Relaxed point defects in Mo3V4Tc (I4/mmm)

Each is one defect in a periodic cell, named by the atoms that it adds and removes. Nearby atoms may have rearranged, and its site needn't be the most stable one. Unless it was free, the lattice is the bulk crystal's, which may come from another functional.

One V vacancy (Mo27Tc9V35), relaxed in r2SCAN:
71
Lattice="-6.462 -6.462 -6.079 -6.462 6.462 -6.079 6.462 6.462 -6.079" pbc="T T T"
Mo -4.318 4.32 -15.192
V -8.622 2.154 -13.663
V -4.302 2.154 -13.663
V -6.462 4.303 -13.664
V -2.149 4.307 -13.66
V -4.318 6.472 -13.681
V -2.151 8.616 -13.666
Tc -10.758 2.154 -12.165
Tc -2.166 2.154 -12.165
Mo -4.31 4.31 -12.16
Tc -2.143 6.451 -12.16
Mo -4.299 8.616 -12.173
Mo 0 8.616 -12.153
Mo 0 0.079 -12.106
Tc -6.462 2.154 -12.149
Mo 0 4.229 -12.106
V -10.752 -0.005 -10.663
V -2.172 -0.005 -10.663
V -2.172 4.313 -10.663
V -6.462 0.005 -10.645
V -8.624 2.154 -10.646
V -4.3 2.154 -10.646
V -6.462 4.303 -10.645
V 0 6.443 -10.65
V -4.303 6.457 -10.65
V -2.145 8.616 -10.647
V 0 10.789 -10.65
Mo 0 0.041 -9.153
Mo -2.072 2.154 -9.17
Mo 2.072 2.154 -9.17
Mo 0 4.267 -9.153
Mo -6.462 -2.146 -9.097
Mo -2.144 -2.142 -9.113
Mo -8.628 0.015 -9.118
Mo -4.296 0.015 -9.118
Mo -6.462 2.154 -9.109
Mo -8.628 4.293 -9.118
Mo -4.296 4.293 -9.118
Mo -6.462 6.454 -9.097
Mo -2.144 6.45 -9.113
Mo 2.144 6.45 -9.113
Mo -4.303 8.616 -9.127
Mo 0 8.616 -9.12
V -6.462 -4.308 -7.584
V -4.313 -2.155 -7.581
V -6.462 -0.001 -7.582
V -2.144 0.01 -7.602
V -4.311 2.154 -7.587
V -6.462 4.309 -7.582
V -2.144 4.298 -7.602
V 2.144 4.298 -7.602
V -4.313 6.463 -7.581
V 0 6.466 -7.585
V 4.313 6.463 -7.581
V 0 2.154 -7.547
Mo -2.152 -2.152 -6.081
Tc -4.319 -0.011 -6.081
Tc 0 0 -6.081
Mo -2.163 2.154 -6.094
Tc -4.319 4.319 -6.081
Tc 0 4.308 -6.081
Tc 4.319 4.319 -6.081
Mo -2.152 6.46 -6.081
Mo 2.152 6.46 -6.081
V -4.29 -2.149 -4.584
V -2.159 -0.005 -4.571
V -4.317 2.154 -4.568
V 0 2.154 -4.562
V -2.159 4.313 -4.571
V 2.159 4.313 -4.571
Mo -2.159 2.154 -3.048

One Mo vacancy (Mo26Tc9V36), relaxed in r2SCAN:
71
Lattice="-6.462 -6.462 -6.079 -6.462 6.462 -6.079 6.462 6.462 -6.079" pbc="T T T"
Mo -4.315 4.315 -15.206
V -8.62 2.147 -13.669
V -4.304 2.147 -13.669
V -6.462 4.305 -13.675
V -2.147 4.304 -13.669
V -4.305 6.462 -13.675
V -2.147 8.62 -13.669
Tc -6.462 2.148 -12.158
Tc -2.147 2.147 -12.158
Mo -4.302 4.302 -12.158
Tc -2.148 6.462 -12.158
V -10.814 0 -10.687
V -6.462 0 -10.652
V -2.11 0 -10.687
V 0 2.11 -10.687
V 0 6.462 -10.652
V 0 10.814 -10.687
V -8.62 2.147 -10.647
V -4.304 2.147 -10.647
V -6.462 4.305 -10.641
V -2.147 4.304 -10.647
V -4.305 6.462 -10.641
V -2.147 8.62 -10.647
Mo -6.462 -2.155 -9.112
Mo -2.147 -2.147 -9.127
Mo -8.617 0 -9.125
Mo -4.307 0 -9.125
Mo 0 0 -9.134
Mo -2.147 2.147 -9.127
Mo 2.147 2.147 -9.127
Mo -6.462 2.155 -9.112
Mo -4.315 4.315 -9.11
Mo 0 4.307 -9.125
Mo -2.155 6.462 -9.112
Mo 2.155 6.462 -9.112
Mo 0 8.617 -9.125
V -4.315 -2.158 -7.59
V -6.462 0 -7.585
V -2.157 0 -7.596
V -4.315 2.158 -7.59
V 0 2.157 -7.596
V -2.158 4.315 -7.59
V 2.158 4.315 -7.59
V 0 6.462 -7.585
V -6.462 -4.352 -7.55
V -6.462 4.352 -7.55
V -4.352 6.462 -7.55
V 4.352 6.462 -7.55
Tc -4.315 -4.315 -6.079
Mo -6.462 -2.169 -6.079
Mo -2.16 -2.16 -6.079
Tc -4.314 0 -6.079
Tc 0 0 -6.079
Mo -6.462 2.169 -6.079
Mo -2.16 2.16 -6.079
Mo 2.16 2.16 -6.079
Tc -4.315 4.315 -6.079
Tc 0 4.314 -6.079
Tc 4.315 4.315 -6.079
Mo -2.169 6.462 -6.079
Mo 2.169 6.462 -6.079
V -4.315 -2.158 -4.568
V -2.157 0 -4.562
V -4.315 2.158 -4.568
V 0 2.157 -4.562
V -2.158 4.315 -4.568
V 2.158 4.315 -4.568
Mo -2.147 -2.147 -3.031
Mo 0 0 -3.024
Mo -2.147 2.147 -3.031
Mo 2.147 2.147 -3.031

One Tc vacancy (Mo27Tc8V36), relaxed in r2SCAN:
71
Lattice="-6.462 -6.462 -6.079 -6.462 6.462 -6.079 6.462 6.462 -6.079" pbc="T T T"
Mo -6.462 6.451 -18.224
Mo -8.604 4.316 -15.203
Mo -4.32 4.316 -15.203
V -8.613 2.154 -13.675
V -4.311 2.154 -13.675
V -6.462 4.317 -13.675
V -2.153 4.308 -13.669
V -4.271 6.438 -13.672
V -2.171 8.618 -13.67
Tc -10.767 2.154 -12.156
Tc -6.462 2.152 -12.168
Tc -2.157 2.154 -12.156
Mo -8.599 4.321 -12.158
Mo -4.325 4.321 -12.158
Tc -2.162 6.47 -12.159
Tc -2.167 10.755 -12.16
Mo 0 4.315 -12.147
V -6.462 -0.005 -10.66
V -8.614 2.154 -10.659
V -4.31 2.154 -10.659
V 0 2.156 -10.685
V -4.308 6.467 -10.662
V 0 6.465 -10.656
V -2.152 8.618 -10.656
V 0 10.767 -10.657
V -10.778 0.008 -10.643
V -2.146 0.008 -10.643
V -6.462 4.298 -10.647
V -2.143 4.297 -10.639
Mo -6.462 -2.152 -9.116
Mo -8.626 0.008 -9.128
Mo -4.298 0.008 -9.128
Mo -6.462 2.154 -9.122
Mo -2.106 2.151 -9.081
Mo 2.106 2.151 -9.081
Mo 0 4.235 -9.075
Mo -8.629 4.293 -9.128
Mo -4.295 4.293 -9.128
Mo -2.142 6.45 -9.125
Mo 2.142 6.45 -9.125
Mo -6.462 6.451 -9.142
Mo -4.3 8.615 -9.14
Mo 0 8.617 -9.127
Mo 0 0.076 -9.04
V -6.462 -4.314 -7.589
V -4.309 -2.154 -7.59
V -6.462 0.008 -7.593
V -2.191 -0.024 -7.593
V -4.291 2.156 -7.591
V -6.462 4.301 -7.592
V -2.154 4.325 -7.582
V 2.154 4.325 -7.582
V -4.301 6.453 -7.591
V 0 6.455 -7.595
V 4.301 6.453 -7.591
Tc -4.3 0.008 -6.08
V 0 0.044 -6.119
Mo -2.057 2.135 -6.132
Mo 2.057 2.135 -6.132
Mo -6.462 2.152 -6.086
Tc -4.295 4.293 -6.081
Tc 0 4.311 -6.081
Mo -2.154 6.461 -6.082
Mo 2.154 6.461 -6.082
V -4.319 -2.164 -4.56
V -2.154 0.005 -4.583
V -4.31 2.156 -4.577
V -2.155 4.303 -4.58
V 2.155 4.303 -4.58
V 0 2.176 -4.549
Mo -2.162 2.153 -3.061
